Relaxed structures from a DFT study of P substituting for Al at the Σ5 (310)[001] symmetric tilt grain boundary in L12 Al3Sc

They can include metastable forms and reference structures, such as a clean host or a free molecule. Learned potentials proposed many of the starting structures, and made any amorphous part.

A periodic cell (Al131PSc44), relaxed in r2SCAN with the first 24 atoms held:
176
Lattice="8.1732 0 0 4.0866 12.923 0 0 0 29.1493" pbc="T T T"
Al 3.065 8.679 0.652
Al 7.152 8.679 0.652
Al 3.065 2.18 0.864
Al 7.152 2.18 0.864
Al 1.022 0.281 1.239
Al 5.108 0.281 1.239
Al 5.108 6.674 1.205
Al 9.195 6.674 1.205
Al 3.065 4.714 1.862
Al 7.152 4.714 1.862
Sc 7.152 11.267 1.947
Sc 11.238 11.267 1.947
Al 3.065 8.885 27.265
Al 7.152 8.885 27.265
Al 3.065 2.257 27.366
Al 7.152 2.257 27.366
Sc 5.108 10.694 28.375
Sc 9.195 10.694 28.375
Al 7.152 12.734 28.604
Al 11.238 12.734 28.604
Sc 5.108 3.984 28.725
Sc 9.195 3.984 28.725
Al 3.065 6.12 28.768
Al 7.152 6.12 28.768
Al 5.108 9.32 2.434
Al 9.194 9.321 2.434
Al 1.022 2.93 2.507
Al 5.108 2.929 2.508
Sc 3.065 7.374 3.219
Sc 7.152 7.374 3.219
Al 3.065 0.937 3.259
Al 7.151 0.937 3.259
Al 5.108 5.448 3.857
Al 9.195 5.448 3.855
Al 5.107 11.932 3.854
Al 9.194 11.931 3.854
Sc 3.066 3.542 4.545
Sc 7.151 3.542 4.545
Al 7.15 9.977 4.492
Al 11.237 9.977 4.492
Al 5.107 8.045 5.148
Al 9.194 8.043 5.149
Al 1.022 1.596 5.162
Al 5.108 1.595 5.162
Al 3.061 6.113 5.821
Al 7.153 6.113 5.821
Sc 7.149 12.584 5.796
Sc 11.237 12.583 5.796
Al 5.107 10.642 6.44
Al 9.194 10.644 6.441
Al 5.107 4.187 6.484
Al 9.194 4.185 6.481
Al 3.066 2.247 7.128
Al 7.148 2.246 7.128
Sc 3.063 8.705 7.102
Sc 7.15 8.705 7.102
Al 5.106 6.767 7.741
Al 9.193 6.767 7.749
Al 1.02 0.322 7.753
Al 5.106 0.324 7.751
Sc 3.06 4.829 8.444
Sc 7.151 4.828 8.444
Al 7.149 11.305 8.374
Al 11.237 11.305 8.375
Al 5.106 9.352 9.034
Al 9.193 9.352 9.035
Al 1.019 2.898 9.084
Al 5.105 2.901 9.105
Sc 3.056 0.961 9.71
Sc 7.156 0.961 9.709
Al 3.064 7.425 9.716
Al 7.148 7.425 9.716
Al 5.106 11.961 10.323
Al 9.193 11.963 10.312
Al 5.105 5.517 10.353
Al 9.192 5.517 10.37
Sc 7.15 10.015 10.904
Sc 11.235 10.015 10.903
Al 3.022 3.511 11.084
Al 7.19 3.511 11.085
Al 1.02 1.624 11.722
Al 5.107 1.589 11.684
Al 5.106 8.134 11.74
Al 9.193 8.139 11.761
Sc 3.068 6.126 12.304
Sc 7.145 6.127 12.305
Al 7.151 12.524 12.336
Al 11.235 12.524 12.336
Al 5.106 4.117 12.707
Al 5.105 10.7 12.791
Al 9.193 10.715 12.788
Al 9.193 4.231 12.953
Sc 3.051 2.271 13.863
Sc 7.163 2.27 13.867
Al 1.021 0.191 14.04
Al 5.107 0.22 14.039
Al 5.106 6.798 14.134
Al 9.196 6.771 14.139
Sc 3.048 8.958 14.13
Sc 7.166 8.956 14.128
Al 5.11 4.184 15.238
P 9.195 3.768 15.357
Al 9.193 10.724 15.442
Al 5.106 10.711 15.451
Al 3.098 6.251 15.733
Al 7.119 6.251 15.731
Al 7.16 12.598 15.798
Al 11.231 12.596 15.799
Al 9.197 8.141 16.401
Al 5.106 8.155 16.414
Sc 5.108 1.589 16.547
Sc 1.022 1.524 16.577
Al 3.066 3.525 16.991
Al 7.152 3.522 16.986
Al 7.152 9.932 17.07
Al 11.234 9.932 17.071
Sc 9.195 5.458 17.67
Sc 5.108 5.502 17.767
Al 9.195 11.937 17.844
Al 5.109 11.92 17.853
Al 3.075 0.949 18.445
Al 7.142 0.951 18.445
Al 3.057 7.427 18.398
Al 7.159 7.426 18.399
Al 1.024 2.914 19.075
Al 5.108 2.922 19.072
Sc 5.108 9.343 19.103
Sc 9.194 9.341 19.092
Al 3.053 4.859 19.697
Al 7.162 4.857 19.697
Al 7.152 11.298 19.732
Al 11.237 11.298 19.733
Sc 1.023 0.328 20.365
Sc 5.11 0.328 20.369
Al 5.109 6.786 20.365
Al 9.195 6.777 20.351
Al 3.064 2.285 21.009
Al 7.152 2.284 21.01
Al 3.062 8.72 21.031
Al 7.155 8.72 21.03
Sc 5.109 4.231 21.677
Sc 9.195 4.228 21.677
Al 5.108 10.671 21.68
Al 9.196 10.668 21.679
Al 3.064 6.163 22.304
Al 7.154 6.163 22.303
Al 7.152 12.614 22.308
Al 11.24 12.614 22.308
Al 1.022 1.644 22.943
Al 5.109 1.647 22.944
Sc 5.109 8.098 22.983
Sc 9.195 8.098 22.986
Al 3.066 3.601 23.613
Al 7.152 3.601 23.613
Al 7.153 10.043 23.638
Al 11.239 10.043 23.637
Sc 5.109 12.002 24.245
Sc 9.196 12.003 24.245
Al 5.108 5.539 24.311
Al 9.195 5.538 24.31
Al 3.066 1.002 24.878
Al 7.153 1.002 24.878
Al 3.067 7.438 24.935
Al 7.153 7.438 24.935
Sc 1.022 2.947 25.481
Sc 5.109 2.947 25.481
Al 5.108 9.465 25.585
Al 9.195 9.465 25.585
Al 7.151 11.389 26.224
Al 11.237 11.389 26.224
Al 3.065 4.848 26.338
Al 7.152 4.848 26.339
Al 1.022 0.434 26.892
Al 5.109 0.435 26.893
Sc 5.108 6.888 26.938
Sc 9.195 6.888 26.936

A slab (Al131PSc44), relaxed in r2SCAN with the first 24 atoms held:
176
Lattice="8.1732 0 0 4.0866 12.923 0 0 0 42.1" pbc="T T F"
Al 3.065 2.261 19.645
Al 7.152 2.261 19.645
Al 3.065 8.894 19.55
Al 7.152 8.894 19.55
Sc 5.108 10.706 20.662
Sc 9.195 10.706 20.662
Al 7.152 12.741 20.888
Al 11.238 12.741 20.888
Sc 5.108 3.992 20.997
Sc 9.195 3.992 20.997
Al 3.065 6.126 21.046
Al 7.152 6.126 21.046
Al 3.065 8.679 22.084
Al 7.152 8.679 22.084
Al 3.065 2.187 22.296
Al 7.152 2.187 22.296
Al 5.108 6.667 22.637
Al 9.195 6.667 22.637
Al 1.022 0.276 22.675
Al 5.108 0.276 22.675
Al 3.065 4.716 23.289
Al 7.152 4.716 23.289
Sc 7.152 11.261 23.374
Sc 11.238 11.261 23.374
Al 5.108 6.749 6.494
Al 9.195 6.75 6.495
Sc 3.064 8.952 6.646
Sc 7.151 8.952 6.646
Al 5.105 4.3 7.476
Al 9.191 4.301 7.476
Al 5.11 10.803 7.564
Al 9.197 10.809 7.557
Al 7.151 12.477 8.048
Al 11.241 12.477 8.048
Al 3.066 6.316 8.169
Al 7.153 6.316 8.169
Sc 1.024 1.639 8.608
Sc 5.111 1.637 8.607
Al 5.105 8.255 8.775
Al 9.192 8.258 8.774
Al 3.063 3.639 9.278
Al 7.15 3.639 9.278
Al 7.153 10.036 9.412
Al 11.239 10.036 9.412
Al 5.109 11.981 10.047
Al 9.196 11.98 10.046
Sc 5.109 5.611 10.135
Sc 9.195 5.611 10.134
Al 3.066 1.012 10.6
Al 7.152 1.012 10.6
Al 3.066 7.519 10.752
Al 7.153 7.519 10.752
Al 1.024 2.969 11.285
Al 5.111 2.969 11.285
Sc 5.109 9.42 11.467
Sc 9.196 9.42 11.467
Al 3.066 4.885 12.008
Al 7.153 4.885 12.008
Al 7.153 11.374 11.992
Al 11.239 11.374 11.992
Sc 1.023 0.382 12.596
Sc 5.109 0.382 12.596
Al 5.11 6.838 12.707
Al 9.196 6.838 12.707
Al 3.066 2.324 13.254
Al 7.153 2.324 13.254
Al 3.065 8.787 13.364
Al 7.151 8.787 13.364
Sc 5.109 4.253 13.965
Sc 9.196 4.253 13.965
Al 5.11 10.738 13.974
Al 9.197 10.738 13.974
Al 3.066 6.196 14.622
Al 7.153 6.196 14.622
Al 7.153 12.67 14.571
Al 11.239 12.67 14.571
Al 1.022 1.68 15.209
Al 5.109 1.68 15.208
Sc 5.109 8.145 15.291
Sc 9.196 8.145 15.291
Al 3.066 3.627 15.897
Al 7.152 3.627 15.897
Al 7.152 10.089 15.929
Al 11.239 10.089 15.929
Sc 5.109 12.041 16.53
Sc 9.196 12.041 16.53
Al 5.109 5.564 16.608
Al 9.195 5.564 16.608
Al 3.065 1.031 17.149
Al 7.152 1.031 17.149
Al 3.065 7.459 17.228
Al 7.152 7.459 17.228
Sc 1.022 2.964 17.763
Sc 5.109 2.964 17.763
Al 5.109 9.494 17.878
Al 9.195 9.494 17.878
Al 7.153 11.413 18.507
Al 11.239 11.413 18.507
Al 3.066 4.864 18.621
Al 7.152 4.864 18.621
Al 1.022 0.452 19.176
Al 5.109 0.452 19.176
Sc 5.109 6.909 19.227
Sc 9.195 6.909 19.227
Al 1.021 2.921 23.929
Al 5.107 2.923 23.927
Al 5.109 9.309 23.866
Al 9.196 9.309 23.866
Sc 3.065 7.355 24.645
Sc 7.152 7.355 24.645
Al 3.065 0.915 24.684
Al 7.151 0.915 24.684
Al 5.108 5.432 25.285
Al 9.195 5.433 25.287
Al 5.109 11.902 25.282
Al 9.196 11.902 25.281
Al 7.153 9.945 25.922
Al 11.238 9.945 25.922
Sc 3.065 3.517 25.954
Sc 7.149 3.517 25.953
Al 1.021 1.566 26.579
Al 5.107 1.565 26.583
Al 5.109 8.014 26.581
Al 9.195 8.013 26.582
Al 3.067 6.083 27.248
Al 7.15 6.083 27.248
Sc 7.153 12.539 27.22
Sc 11.237 12.539 27.22
Al 9.194 4.15 27.895
Al 5.108 4.151 27.898
Al 5.108 10.597 27.875
Al 9.195 10.595 27.875
Al 3.063 2.212 28.53
Al 7.151 2.212 28.531
Sc 3.067 8.657 28.544
Sc 7.151 8.657 28.543
Al 1.022 0.277 29.16
Al 5.108 0.273 29.16
Al 5.109 6.729 29.187
Al 9.195 6.73 29.185
Al 7.154 11.248 29.822
Al 11.237 11.248 29.822
Sc 3.066 4.795 29.861
Sc 7.151 4.795 29.861
Al 1.022 2.86 30.458
Al 5.109 2.857 30.483
Al 5.108 9.296 30.495
Al 9.195 9.301 30.497
Sc 3.072 0.916 31.099
Sc 7.144 0.915 31.099
Al 3.062 7.376 31.194
Al 7.156 7.376 31.194
Al 5.11 11.918 31.714
Al 9.196 11.897 31.747
Al 5.108 5.419 31.832
Al 9.196 5.421 31.833
Sc 7.137 9.98 32.413
Sc 11.255 9.98 32.412
Al 3.073 3.473 32.464
Al 7.143 3.473 32.464
Al 1.022 1.548 33.002
Al 5.108 1.524 33.101
Al 5.107 7.994 33.093
Al 9.195 8.026 33.123
Sc 3.073 6.057 33.779
Sc 7.144 6.058 33.78
Al 7.188 12.492 33.776
Al 11.204 12.493 33.776
Al 5.108 4.051 34.317
Al 9.194 4.096 34.299
Al 9.198 10.727 34.299
Al 5.109 10.828 34.25
Sc 2.986 2.12 35.046
Sc 7.229 2.121 35.046
P 1.02 0.277 35.228
Al 5.107 0.24 35.565

A slab (Al131PSc44), relaxed in r2SCAN with the first 24 atoms held:
176
Lattice="8.1732 0 0 4.0866 12.923 0 0 0 42.1" pbc="T T F"
Al 3.065 2.261 19.645
Al 7.152 2.261 19.645
Al 3.065 8.894 19.55
Al 7.152 8.894 19.55
Sc 5.108 10.706 20.662
Sc 9.195 10.706 20.662
Al 7.152 12.741 20.888
Al 11.238 12.741 20.888
Sc 5.108 3.992 20.997
Sc 9.195 3.992 20.997
Al 3.065 6.126 21.046
Al 7.152 6.126 21.046
Al 3.065 8.679 22.084
Al 7.152 8.679 22.084
Al 3.065 2.187 22.296
Al 7.152 2.187 22.296
Al 5.108 6.667 22.637
Al 9.195 6.667 22.637
Al 1.022 0.276 22.675
Al 5.108 0.276 22.675
Al 3.065 4.716 23.289
Al 7.152 4.716 23.289
Sc 7.152 11.261 23.374
Sc 11.238 11.261 23.374
Al 5.108 6.749 6.495
Al 9.195 6.75 6.494
Sc 3.064 8.952 6.647
Sc 7.151 8.951 6.646
Al 5.104 4.3 7.477
Al 9.191 4.301 7.476
Al 5.111 10.802 7.565
Al 9.196 10.809 7.559
Al 7.15 12.477 8.048
Al 11.241 12.476 8.047
Al 3.065 6.315 8.169
Al 7.153 6.315 8.169
Sc 1.024 1.638 8.608
Sc 5.111 1.636 8.607
Al 5.105 8.254 8.776
Al 9.192 8.257 8.774
Al 3.063 3.639 9.278
Al 7.15 3.639 9.278
Al 7.153 10.036 9.413
Al 11.239 10.036 9.413
Al 5.109 11.98 10.047
Al 9.195 11.98 10.047
Sc 5.108 5.611 10.135
Sc 9.195 5.611 10.135
Al 3.065 1.011 10.6
Al 7.152 1.011 10.6
Al 3.066 7.518 10.752
Al 7.153 7.519 10.752
Al 1.024 2.968 11.286
Al 5.111 2.968 11.285
Sc 5.109 9.419 11.468
Sc 9.196 9.419 11.468
Al 3.066 4.884 12.009
Al 7.152 4.884 12.009
Al 7.153 11.373 11.992
Al 11.239 11.373 11.992
Sc 1.023 0.381 12.596
Sc 5.109 0.381 12.596
Al 5.109 6.837 12.707
Al 9.196 6.837 12.707
Al 3.066 2.324 13.254
Al 7.153 2.324 13.254
Al 3.064 8.786 13.364
Al 7.151 8.786 13.364
Sc 5.109 4.252 13.965
Sc 9.196 4.252 13.965
Al 5.11 10.738 13.975
Al 9.196 10.738 13.975
Al 3.066 6.195 14.623
Al 7.153 6.196 14.623
Al 7.153 12.669 14.571
Al 11.239 12.669 14.571
Al 1.022 1.679 15.209
Al 5.109 1.679 15.209
Sc 5.109 8.145 15.291
Sc 9.196 8.145 15.291
Al 3.066 3.627 15.897
Al 7.152 3.627 15.897
Al 7.152 10.088 15.929
Al 11.239 10.088 15.929
Sc 5.109 12.04 16.53
Sc 9.196 12.04 16.53
Al 5.109 5.564 16.608
Al 9.195 5.564 16.607
Al 3.065 1.031 17.149
Al 7.152 1.031 17.149
Al 3.065 7.458 17.228
Al 7.152 7.458 17.228
Sc 1.022 2.964 17.763
Sc 5.109 2.964 17.763
Al 5.109 9.494 17.878
Al 9.195 9.494 17.878
Al 7.153 11.413 18.507
Al 11.239 11.413 18.507
Al 3.066 4.864 18.621
Al 7.152 4.864 18.621
Al 1.022 0.452 19.176
Al 5.109 0.452 19.176
Sc 5.109 6.909 19.227
Sc 9.195 6.908 19.226
Al 1.021 2.921 23.928
Al 5.107 2.919 23.928
Al 5.109 9.31 23.865
Al 9.196 9.309 23.865
Sc 3.066 7.357 24.645
Sc 7.151 7.357 24.645
Al 3.065 0.914 24.684
Al 7.152 0.914 24.684
Al 5.108 5.433 25.28
Al 9.195 5.432 25.28
Al 5.109 11.904 25.281
Al 9.196 11.902 25.281
Al 7.15 9.948 25.921
Al 11.241 9.948 25.921
Sc 3.065 3.518 25.955
Sc 7.15 3.518 25.954
Al 1.021 1.561 26.576
Al 5.108 1.56 26.576
Al 5.108 8.021 26.578
Al 9.195 8.02 26.577
Al 3.062 6.091 27.244
Al 7.154 6.09 27.243
Sc 7.154 12.536 27.225
Sc 11.238 12.536 27.225
Al 5.108 4.148 27.894
Al 9.194 4.15 27.884
Al 5.109 10.595 27.879
Al 9.195 10.594 27.876
Al 3.063 2.205 28.526
Al 7.153 2.205 28.526
Sc 3.069 8.664 28.542
Sc 7.149 8.663 28.541
Al 1.022 0.264 29.163
Al 5.11 0.27 29.17
Al 5.109 6.738 29.187
Al 9.196 6.742 29.175
Sc 3.062 4.799 29.844
Sc 7.155 4.8 29.844
Al 7.154 11.241 29.834
Al 11.238 11.243 29.835
Al 1.022 2.844 30.454
Al 5.109 2.852 30.465
Al 5.109 9.289 30.508
Al 9.196 9.294 30.504
Sc 3.059 0.91 31.101
Sc 7.158 0.909 31.102
Al 3.072 7.377 31.198
Al 7.147 7.377 31.198
Al 9.197 5.44 31.717
Al 5.109 5.446 31.818
Al 5.11 11.893 31.752
Al 9.196 11.915 31.756
Al 3.117 3.461 32.358
Al 7.097 3.461 32.357
Sc 7.154 9.976 32.425
Sc 11.24 9.976 32.425
Al 1.023 1.465 33.035
Al 5.109 1.546 33.089
Al 9.195 8.025 33.121
Al 5.109 7.975 33.156
Sc 2.933 5.941 33.762
Sc 7.286 5.943 33.762
Al 7.168 12.538 33.87
Al 11.225 12.538 33.871
Al 5.108 4.117 34.275
P 9.195 4.148 34.322
Al 5.11 10.804 34.3
Al 9.197 10.814 34.289
Sc 2.924 2.354 34.977
Sc 7.293 2.354 34.976
Al 1.022 0.293 35.575
Al 5.108 0.417 35.6

A slab (Al131PSc44), relaxed in r2SCAN with the first 24 atoms held:
176
Lattice="8.1732 0 0 4.0866 12.923 0 0 0 42.1" pbc="T T F"
Al 3.065 2.261 19.645
Al 7.152 2.261 19.645
Al 3.065 8.894 19.55
Al 7.152 8.894 19.55
Sc 5.108 10.706 20.662
Sc 9.195 10.706 20.662
Al 7.152 12.741 20.888
Al 11.238 12.741 20.888
Sc 5.108 3.992 20.997
Sc 9.195 3.992 20.997
Al 3.065 6.126 21.046
Al 7.152 6.126 21.046
Al 3.065 8.679 22.084
Al 7.152 8.679 22.084
Al 3.065 2.187 22.296
Al 7.152 2.187 22.296
Al 5.108 6.667 22.637
Al 9.195 6.667 22.637
Al 1.022 0.276 22.675
Al 5.108 0.276 22.675
Al 3.065 4.716 23.289
Al 7.152 4.716 23.289
Sc 7.152 11.261 23.374
Sc 11.238 11.261 23.374
Al 5.108 6.749 6.493
Al 9.195 6.75 6.496
Sc 3.064 8.951 6.646
Sc 7.151 8.951 6.646
Al 5.104 4.3 7.477
Al 9.191 4.3 7.476
Al 5.11 10.806 7.56
Al 9.196 10.806 7.561
Al 7.152 12.477 8.048
Al 11.239 12.477 8.048
Al 3.067 6.316 8.169
Al 7.152 6.316 8.169
Sc 1.024 1.638 8.607
Sc 5.111 1.637 8.608
Al 5.105 8.256 8.774
Al 9.192 8.257 8.775
Al 3.063 3.639 9.278
Al 7.15 3.639 9.278
Al 7.152 10.036 9.412
Al 11.24 10.036 9.412
Al 5.109 11.98 10.047
Al 9.195 11.98 10.047
Sc 5.108 5.611 10.135
Sc 9.195 5.611 10.134
Al 3.065 1.012 10.6
Al 7.152 1.012 10.6
Al 3.066 7.519 10.752
Al 7.153 7.519 10.752
Al 1.024 2.968 11.285
Al 5.111 2.968 11.285
Sc 5.109 9.42 11.467
Sc 9.196 9.419 11.467
Al 3.066 4.885 12.008
Al 7.153 4.885 12.008
Al 7.153 11.374 11.992
Al 11.239 11.374 11.992
Sc 1.023 0.382 12.596
Sc 5.109 0.382 12.595
Al 5.109 6.838 12.707
Al 9.196 6.837 12.707
Al 3.066 2.324 13.254
Al 7.153 2.324 13.254
Al 3.065 8.787 13.364
Al 7.151 8.787 13.364
Sc 5.109 4.252 13.965
Sc 9.196 4.253 13.965
Al 5.11 10.738 13.974
Al 9.197 10.738 13.974
Al 3.066 6.196 14.622
Al 7.153 6.196 14.622
Al 7.153 12.67 14.571
Al 11.239 12.67 14.571
Al 1.022 1.68 15.209
Al 5.109 1.68 15.208
Sc 5.109 8.145 15.291
Sc 9.196 8.145 15.291
Al 3.066 3.627 15.897
Al 7.152 3.627 15.897
Al 7.152 10.089 15.929
Al 11.239 10.089 15.929
Sc 5.109 12.04 16.53
Sc 9.196 12.041 16.53
Al 5.109 5.564 16.607
Al 9.195 5.564 16.607
Al 3.065 1.031 17.149
Al 7.152 1.031 17.149
Al 3.065 7.459 17.228
Al 7.152 7.459 17.228
Sc 1.022 2.965 17.763
Sc 5.109 2.965 17.763
Al 5.109 9.494 17.878
Al 9.195 9.494 17.877
Al 7.153 11.412 18.507
Al 11.239 11.413 18.507
Al 3.066 4.864 18.621
Al 7.152 4.864 18.621
Al 1.022 0.453 19.177
Al 5.109 0.453 19.176
Sc 5.109 6.909 19.226
Sc 9.195 6.909 19.226
Al 1.021 2.922 23.925
Al 5.107 2.921 23.927
Al 5.109 9.309 23.863
Al 9.196 9.309 23.866
Sc 3.065 7.357 24.643
Sc 7.152 7.357 24.643
Al 3.064 0.912 24.687
Al 7.151 0.912 24.687
Al 5.108 5.433 25.284
Al 9.194 5.432 25.283
Al 5.109 11.899 25.285
Al 9.196 11.902 25.285
Al 7.152 9.945 25.924
Al 11.238 9.945 25.923
Sc 3.063 3.514 25.95
Sc 7.15 3.514 25.951
Al 1.021 1.56 26.585
Al 5.107 1.56 26.581
Al 5.109 8.018 26.58
Al 9.195 8.01 26.58
Al 3.059 6.084 27.24
Al 7.156 6.084 27.239
Sc 7.15 12.533 27.228
Sc 11.24 12.532 27.228
Al 5.107 4.146 27.887
Al 9.194 4.147 27.887
Al 5.108 10.594 27.888
Al 9.195 10.594 27.885
Al 3.067 2.207 28.528
Al 7.147 2.207 28.528
Sc 3.067 8.656 28.541
Sc 7.15 8.656 28.541
Al 1.022 0.265 29.167
Al 5.108 0.284 29.16
Al 5.108 6.731 29.179
Al 9.195 6.727 29.183
Sc 3.071 4.791 29.837
Sc 7.144 4.791 29.838
Al 7.151 11.238 29.849
Al 11.24 11.238 29.849
Al 1.022 2.855 30.471
Al 5.108 2.855 30.481
Al 5.108 9.311 30.538
Al 9.195 9.293 30.494
Sc 3.057 0.92 31.097
Sc 7.159 0.921 31.098
Al 3.078 7.375 31.181
Al 7.138 7.375 31.181
Al 5.109 5.424 31.822
Al 9.195 5.408 31.799
Al 5.109 11.884 31.758
Al 9.196 11.973 31.752
Al 3.064 3.486 32.451
Al 7.151 3.486 32.45
Sc 7.258 9.975 32.482
Sc 11.134 9.974 32.484
Al 9.195 7.878 33.013
Al 1.021 1.546 33.091
Al 5.108 1.567 33.069
Al 5.107 8.065 33.129
Sc 3.069 6.073 33.771
Sc 7.147 6.072 33.77
Al 7.152 12.54 33.794
Al 11.24 12.541 33.795
P 9.197 11.008 34.154
Al 5.107 4.099 34.289
Al 9.194 4.114 34.278
Al 5.113 10.735 34.258
Sc 3.063 2.191 35.048
Sc 7.152 2.193 35.048
Al 5.108 0.196 35.5
Al 1.019 0.212 35.586

A slab (Al131PSc44), relaxed in r2SCAN with the first 24 atoms held:
176
Lattice="8.1732 0 0 4.0866 12.923 0 0 0 42.1" pbc="T T F"
Al 3.065 2.261 19.645
Al 7.152 2.261 19.645
Al 3.065 8.894 19.55
Al 7.152 8.894 19.55
Sc 5.108 10.706 20.662
Sc 9.195 10.706 20.662
Al 7.152 12.741 20.888
Al 11.238 12.741 20.888
Sc 5.108 3.992 20.997
Sc 9.195 3.992 20.997
Al 3.065 6.126 21.046
Al 7.152 6.126 21.046
Al 3.065 8.679 22.084
Al 7.152 8.679 22.084
Al 3.065 2.187 22.296
Al 7.152 2.187 22.296
Al 5.108 6.667 22.637
Al 9.195 6.667 22.637
Al 1.022 0.276 22.675
Al 5.108 0.276 22.675
Al 3.065 4.716 23.289
Al 7.152 4.716 23.289
Sc 7.152 11.261 23.374
Sc 11.238 11.261 23.374
Al 5.107 6.738 6.497
P 9.192 6.972 6.649
Sc 2.955 8.865 6.631
Sc 7.26 8.867 6.632
Al 5.106 4.305 7.49
Al 9.192 4.465 7.489
Al 9.198 10.84 7.533
Al 5.109 10.715 7.559
Al 7.125 12.485 8.041
Al 11.265 12.487 8.045
Al 3.05 6.311 8.18
Al 7.169 6.313 8.179
Sc 1.024 1.678 8.574
Sc 5.111 1.652 8.611
Al 5.105 8.227 8.778
Al 9.193 8.257 8.826
Al 3.068 3.66 9.264
Al 7.146 3.66 9.266
Al 7.157 10.02 9.39
Al 11.235 10.02 9.39
Al 5.109 11.981 10.015
Al 9.196 11.971 10.03
Sc 5.109 5.604 10.167
Sc 9.196 5.595 10.195
Al 3.062 1.01 10.584
Al 7.156 1.009 10.584
Al 3.067 7.519 10.747
Al 7.154 7.519 10.747
Al 1.023 2.96 11.266
Al 5.111 2.956 11.288
Sc 5.11 9.409 11.445
Sc 9.196 9.425 11.477
Al 3.074 4.883 12.021
Al 7.145 4.882 12.02
Al 7.147 11.372 11.981
Al 11.245 11.373 11.981
Sc 1.023 0.384 12.579
Sc 5.109 0.369 12.591
Al 5.11 6.844 12.72
Al 9.197 6.847 12.72
Al 3.071 2.317 13.25
Al 7.149 2.318 13.25
Al 3.071 8.789 13.366
Al 7.146 8.789 13.366
Sc 5.11 4.25 13.964
Sc 9.196 4.252 13.957
Al 5.111 10.738 13.968
Al 9.197 10.741 13.978
Al 3.068 6.197 14.626
Al 7.151 6.198 14.627
Al 7.153 12.666 14.566
Al 11.24 12.666 14.566
Al 1.023 1.677 15.202
Al 5.109 1.674 15.207
Sc 5.109 8.146 15.303
Sc 9.196 8.148 15.292
Al 3.066 3.624 15.894
Al 7.154 3.624 15.894
Al 7.152 10.091 15.927
Al 11.24 10.091 15.928
Sc 5.109 12.041 16.528
Sc 9.196 12.039 16.531
Al 5.109 5.564 16.61
Al 9.196 5.563 16.606
Al 3.066 1.03 17.147
Al 7.151 1.03 17.146
Al 3.066 7.458 17.23
Al 7.151 7.458 17.23
Sc 1.022 2.962 17.76
Sc 5.109 2.964 17.762
Al 5.109 9.495 17.878
Al 9.195 9.495 17.879
Al 7.152 11.414 18.507
Al 11.24 11.414 18.507
Al 3.066 4.863 18.621
Al 7.152 4.864 18.621
Al 1.022 0.452 19.175
Al 5.108 0.452 19.176
Sc 5.109 6.91 19.229
Sc 9.195 6.909 19.226
Al 1.021 2.923 23.929
Al 5.107 2.922 23.929
Al 5.109 9.308 23.864
Al 9.196 9.308 23.864
Sc 3.065 7.354 24.644
Sc 7.151 7.354 24.644
Al 3.064 0.916 24.686
Al 7.151 0.916 24.686
Al 5.108 5.429 25.287
Al 9.194 5.429 25.287
Al 5.109 11.904 25.281
Al 9.196 11.904 25.281
Al 7.152 9.946 25.919
Al 11.239 9.945 25.919
Sc 3.063 3.516 25.958
Sc 7.15 3.516 25.958
Al 1.021 1.565 26.587
Al 5.107 1.565 26.587
Al 5.108 8.012 26.576
Al 9.195 8.012 26.576
Al 3.063 6.079 27.248
Al 7.15 6.079 27.248
Sc 7.152 12.541 27.221
Sc 11.238 12.541 27.221
Al 5.107 4.146 27.904
Al 9.194 4.146 27.904
Al 5.108 10.597 27.869
Al 9.194 10.597 27.869
Al 3.064 2.208 28.544
Al 7.15 2.208 28.544
Sc 3.065 8.655 28.533
Sc 7.152 8.655 28.533
Al 1.022 0.277 29.169
Al 5.109 0.277 29.169
Al 5.108 6.727 29.18
Al 9.194 6.727 29.18
Al 7.152 11.25 29.813
Al 11.239 11.25 29.813
Sc 3.064 4.791 29.866
Sc 7.151 4.791 29.866
Al 1.022 2.849 30.499
Al 5.109 2.849 30.499
Al 5.108 9.301 30.47
Al 9.194 9.301 30.47
Sc 3.065 0.907 31.114
Sc 7.152 0.907 31.114
Al 3.064 7.376 31.181
Al 7.151 7.376 31.181
Al 5.109 11.906 31.744
Al 9.195 11.906 31.744
Al 5.108 5.422 31.834
Al 9.195 5.422 31.834
Sc 7.152 9.973 32.37
Sc 11.239 9.973 32.37
Al 3.064 3.471 32.478
Al 7.151 3.471 32.478
Al 1.022 1.52 33.117
Al 5.108 1.52 33.117
Al 5.107 8.034 33.09
Al 9.194 8.034 33.09
Sc 3.064 6.075 33.779
Sc 7.151 6.075 33.779
Al 7.152 12.476 33.857
Al 11.238 12.476 33.857
Al 5.108 4.102 34.297
Al 9.194 4.102 34.297
Al 5.11 10.725 34.255
Al 9.197 10.725 34.255
Sc 3.064 2.188 35.085
Sc 7.151 2.188 35.085
Al 1.02 0.212 35.593
Al 5.106 0.212 35.593
